Relaxed structures from a DFT study of CCHCHCC adsorbed on Al/Co-terminated CoAl(110)

They can include metastable forms and reference structures, such as a clean host or a free molecule. Learned potentials proposed many of the starting structures, and made any amorphous part.

A slab (Al32C5Co32H2), relaxed in rev-vdW-DF2 with the first 32 atoms held:
71
Lattice="9.8332 0 0 -3.2777 9.2708 0 0 0 22.5" pbc="T T F"
Al 0 0 6
Co 2.458 0 6
Al 4.917 0 6
Co 7.375 0 6
Co -0.819 2.318 6
Al 1.639 2.318 6
Co 4.097 2.318 6
Al 6.555 2.318 6
Al -1.639 4.635 6
Co 0.819 4.635 6
Al 3.278 4.635 6
Co 5.736 4.635 6
Co -2.458 6.953 6
Al 0 6.953 6
Co 2.458 6.953 6
Al 4.917 6.953 6
Co 0.819 1.159 8.007
Al 3.278 1.159 8.007
Co 5.736 1.159 8.007
Al 8.194 1.159 8.007
Al 0 3.477 8.007
Co 2.458 3.477 8.007
Al 4.917 3.477 8.007
Co 7.375 3.477 8.007
Co -0.819 5.794 8.007
Al 1.639 5.794 8.007
Co 4.097 5.794 8.007
Al 6.555 5.794 8.007
Al -1.639 8.112 8.007
Co 0.819 8.112 8.007
Al 3.278 8.112 8.007
Co 5.736 8.112 8.007
Co 2.447 0.004 10.008
Al 4.921 0.011 10
Co 7.386 0.006 10.03
Al 1.637 2.314 10.039
Co 4.094 2.32 10.004
Al 6.549 2.326 10.044
Co 9.013 2.316 10.033
Co 0.808 4.639 10.005
Al 3.266 4.631 9.995
Co 5.736 4.629 9.995
Al 8.192 4.621 9.99
Co -2.444 6.954 9.993
Al 0.021 6.956 10.004
Co 2.456 6.957 9.994
Al 4.897 6.967 10.013
Al 6.552 9.265 10.018
Co 2.469 3.515 11.944
Co 4.017 5.766 11.919
Co 0.861 8.151 11.921
Co 5.694 1.156 11.959
Co -0.897 5.712 11.969
Al 6.404 5.884 11.99
Co 5.697 8.178 12.033
Co 0.696 1.092 12.057
Al 3.231 1.175 12.131
Al 0.057 3.444 12.138
Co 7.426 3.654 12.092
Al 1.582 5.811 12.146
Al -1.502 8.054 12.071
Al 3.273 8.11 12.143
Al 8.094 1.265 12.158
Al 4.919 3.478 12.154
C 7.892 5.018 13.302
C -2.893 9.112 13.343
C 6.899 7.85 13.756
C 7.52 5.566 14.57
C 7.092 6.868 14.779
H 7.527 4.896 15.439
H 6.847 7.172 15.803

A slab (Al32C5Co32H2), relaxed in rev-vdW-DF2 with the first 32 atoms held:
71
Lattice="9.8332 0 0 -3.2777 9.2708 0 0 0 22.5" pbc="T T F"
Al 0 0 6
Co 2.458 0 6
Al 4.917 0 6
Co 7.375 0 6
Co -0.819 2.318 6
Al 1.639 2.318 6
Co 4.097 2.318 6
Al 6.555 2.318 6
Al -1.639 4.635 6
Co 0.819 4.635 6
Al 3.278 4.635 6
Co 5.736 4.635 6
Co -2.458 6.953 6
Al 0 6.953 6
Co 2.458 6.953 6
Al 4.917 6.953 6
Co 0.819 1.159 8.007
Al 3.278 1.159 8.007
Co 5.736 1.159 8.007
Al 8.194 1.159 8.007
Al 0 3.477 8.007
Co 2.458 3.477 8.007
Al 4.917 3.477 8.007
Co 7.375 3.477 8.007
Co -0.819 5.794 8.007
Al 1.639 5.794 8.007
Co 4.097 5.794 8.007
Al 6.555 5.794 8.007
Al -1.639 8.112 8.007
Co 0.819 8.112 8.007
Al 3.278 8.112 8.007
Co 5.736 8.112 8.007
Co 2.459 0.001 10
Co 7.359 0.015 10.004
Al 1.645 2.319 10.005
Co 4.118 2.307 10.005
Al 6.564 2.328 10.01
Co 8.996 2.329 10.042
Co 0.798 4.65 10.008
Al 3.274 4.635 10.011
Co 5.754 4.622 10.042
Al 8.187 4.625 10.015
Co -2.437 6.937 10.008
Al 0.01 6.967 10.004
Co 2.46 6.954 10
Al 4.917 6.958 10.005
Al -3.277 9.267 10.011
Al 1.627 9.254 9.989
Co 0.823 1.165 11.936
Co 2.455 3.474 11.921
Co 4.104 5.798 11.936
Co 0.833 8.13 11.928
Co 5.736 8.106 11.921
Co 5.757 1.186 11.954
Co -0.838 5.765 11.979
Al 3.276 1.176 12.134
Al 0.062 3.455 12.133
Al 1.657 5.785 12.118
Al 6.517 5.843 12.133
Al -1.651 8.125 12.118
Al 3.296 8.114 12.134
Al 8.243 1.095 12.165
Co 7.319 3.393 12.238
Al 4.842 3.5 12.166
C 6.388 2.087 13.364
C -1.475 4.866 13.383
C 7.76 4.017 14.164
C 6.47 2.206 14.771
C 7.235 3.28 15.212
H 5.967 1.504 15.442
H 7.415 3.534 16.259

A slab (Al32C5Co32H2), relaxed in rev-vdW-DF2 with the first 32 atoms held:
71
Lattice="9.8332 0 0 -3.2777 9.2708 0 0 0 22.5" pbc="T T F"
Al 0 0 6
Co 2.458 0 6
Al 4.917 0 6
Co 7.375 0 6
Co -0.819 2.318 6
Al 1.639 2.318 6
Co 4.097 2.318 6
Al 6.555 2.318 6
Al -1.639 4.635 6
Co 0.819 4.635 6
Al 3.278 4.635 6
Co 5.736 4.635 6
Co -2.458 6.953 6
Al 0 6.953 6
Co 2.458 6.953 6
Al 4.917 6.953 6
Co 0.819 1.159 8.007
Al 3.278 1.159 8.007
Co 5.736 1.159 8.007
Al 8.194 1.159 8.007
Al 0 3.477 8.007
Co 2.458 3.477 8.007
Al 4.917 3.477 8.007
Co 7.375 3.477 8.007
Co -0.819 5.794 8.007
Al 1.639 5.794 8.007
Co 4.097 5.794 8.007
Al 6.555 5.794 8.007
Al -1.639 8.112 8.007
Co 0.819 8.112 8.007
Al 3.278 8.112 8.007
Co 5.736 8.112 8.007
Co 2.47 0.005 9.992
Al 4.929 0.002 10.028
Al 1.629 2.32 10.003
Co 4.077 2.313 9.984
Al 6.571 2.307 9.998
Co 0.818 4.631 10.016
Al 8.196 4.623 10.028
Al 3.251 4.654 9.982
Co 5.734 4.656 9.983
Co 7.374 6.941 9.992
Al -0.007 6.958 10.016
Co 2.462 6.956 10.016
Al 4.911 6.961 10.002
Al -3.264 9.261 10.026
Co 7.381 0.009 10.055
Co 9.007 2.309 10.055
Co 0.892 1.181 11.935
Al 4.92 3.474 11.878
Co -0.835 5.788 11.946
Co 5.739 8.036 11.935
Co 0.82 8.129 11.946
Co 5.778 1.242 12.031
Co 7.31 3.409 12.03
Co 2.514 3.561 12.027
Co 4.036 5.714 12.026
Al 3.3 1.175 12.123
Al 0.013 3.479 12.145
Al 1.57 5.843 12.147
Al 6.548 5.768 12.123
Al -1.637 8.111 12.116
Al 3.28 8.1 12.145
Al 8.374 1.032 12.287
C 3.572 4.429 13.275
C 7.085 1.943 13.378
C 5.99 2.719 13.571
C 4.112 4.048 14.543
C 5.235 3.255 14.681
H 3.607 4.405 15.448
H 5.588 3.006 15.686

A slab (Al32C5Co32H2), relaxed in rev-vdW-DF2 with the first 32 atoms held:
71
Lattice="9.8332 0 0 -3.2777 9.2708 0 0 0 22.5" pbc="T T F"
Al 0 0 6
Co 2.458 0 6
Al 4.917 0 6
Co 7.375 0 6
Co -0.819 2.318 6
Al 1.639 2.318 6
Co 4.097 2.318 6
Al 6.555 2.318 6
Al -1.639 4.635 6
Co 0.819 4.635 6
Al 3.278 4.635 6
Co 5.736 4.635 6
Co -2.458 6.953 6
Al 0 6.953 6
Co 2.458 6.953 6
Al 4.917 6.953 6
Co 0.819 1.159 8.007
Al 3.278 1.159 8.007
Co 5.736 1.159 8.007
Al 8.194 1.159 8.007
Al 0 3.477 8.007
Co 2.458 3.477 8.007
Al 4.917 3.477 8.007
Co 7.375 3.477 8.007
Co -0.819 5.794 8.007
Al 1.639 5.794 8.007
Co 4.097 5.794 8.007
Al 6.555 5.794 8.007
Al -1.639 8.112 8.007
Co 0.819 8.112 8.007
Al 3.278 8.112 8.007
Co 5.736 8.112 8.007
Al 4.924 0.006 10.005
Co 7.374 -0.001 10.011
Al 9.821 0.009 10.003
Co -0.819 2.319 10.012
Al 1.632 2.314 10.027
Co 4.09 2.315 9.995
Al 6.545 2.325 10.022
Co 0.811 4.638 10.02
Al 3.28 4.634 10.016
Co 5.737 4.644 9.996
Al 8.192 4.628 10.006
Co -2.448 6.949 10.008
Al 0.017 6.941 9.982
Co 2.453 6.96 10.02
Al 4.917 6.961 10.026
Co -0.811 9.262 10.01
Co 5.692 1.149 11.944
Co 2.451 3.47 11.943
Co 7.37 3.523 11.945
Co 4.101 5.803 11.943
Co 0.718 1.128 12.014
Co -0.775 5.85 12.011
Al -1.627 8.102 12.003
Co 0.786 8.056 12.008
Co 5.731 8.222 12.011
Al 3.247 1.164 12.108
Al 8.1 1.226 12.13
Al 4.91 3.482 12.123
Al 6.542 5.824 12.111
Al -0.002 3.479 12.16
Al 1.695 5.754 12.151
Al 3.276 8.114 12.159
C -0.077 7.008 13.269
C -2.924 9.002 13.351
C -2.21 8.552 14.321
C -0.259 7.205 14.655
C -1.313 7.964 15.183
H 0.458 6.744 15.347
H -1.41 8.084 16.265

A slab (Al32C5Co32H2), relaxed in rev-vdW-DF2 with the first 32 atoms held:
71
Lattice="9.8332 0 0 -3.2777 9.2708 0 0 0 22.5" pbc="T T F"
Al 0 0 6
Co 2.458 0 6
Al 4.917 0 6
Co 7.375 0 6
Co -0.819 2.318 6
Al 1.639 2.318 6
Co 4.097 2.318 6
Al 6.555 2.318 6
Al -1.639 4.635 6
Co 0.819 4.635 6
Al 3.278 4.635 6
Co 5.736 4.635 6
Co -2.458 6.953 6
Al 0 6.953 6
Co 2.458 6.953 6
Al 4.917 6.953 6
Co 0.819 1.159 8.007
Al 3.278 1.159 8.007
Co 5.736 1.159 8.007
Al 8.194 1.159 8.007
Al 0 3.477 8.007
Co 2.458 3.477 8.007
Al 4.917 3.477 8.007
Co 7.375 3.477 8.007
Co -0.819 5.794 8.007
Al 1.639 5.794 8.007
Co 4.097 5.794 8.007
Al 6.555 5.794 8.007
Al -1.639 8.112 8.007
Co 0.819 8.112 8.007
Al 3.278 8.112 8.007
Co 5.736 8.112 8.007
Co 2.45 0.003 10.02
Co 7.375 0.008 9.995
Co -0.808 2.313 10.009
Al 1.656 2.306 9.982
Co 4.092 2.325 10.02
Al 6.556 2.325 10.027
Co 0.827 4.627 10.009
Al 3.284 4.641 10.005
Co 5.735 4.634 10.012
Al 8.182 4.644 10.003
Co -2.458 6.955 10.012
Al -0.007 6.95 10.026
Co 2.451 6.95 9.996
Al 4.907 6.96 10.023
Al 1.642 9.269 10.016
Al 6.552 9.263 10.005
Co 5.74 1.167 11.943
Co 4.053 5.783 11.945
Co 0.813 8.105 11.943
Co 5.732 8.158 11.945
Co 0.862 1.211 12.009
Co 2.423 3.418 12.009
Al 0.013 3.468 12.004
Co 7.371 3.584 12.012
Co -0.923 5.763 12.011
Al 8.18 1.187 12.11
Al 1.607 5.798 12.11
Al 6.461 5.861 12.131
Al 3.271 8.116 12.123
Al 3.334 1.119 12.151
Al 4.914 3.477 12.16
Al -1.64 8.114 12.159
C 1.561 2.373 13.269
C -1.274 4.384 13.351
C -0.591 3.89 14.321
C 1.341 2.516 14.655
C 0.279 3.265 15.184
H 2.032 2.018 15.348
H 0.154 3.344 16.266
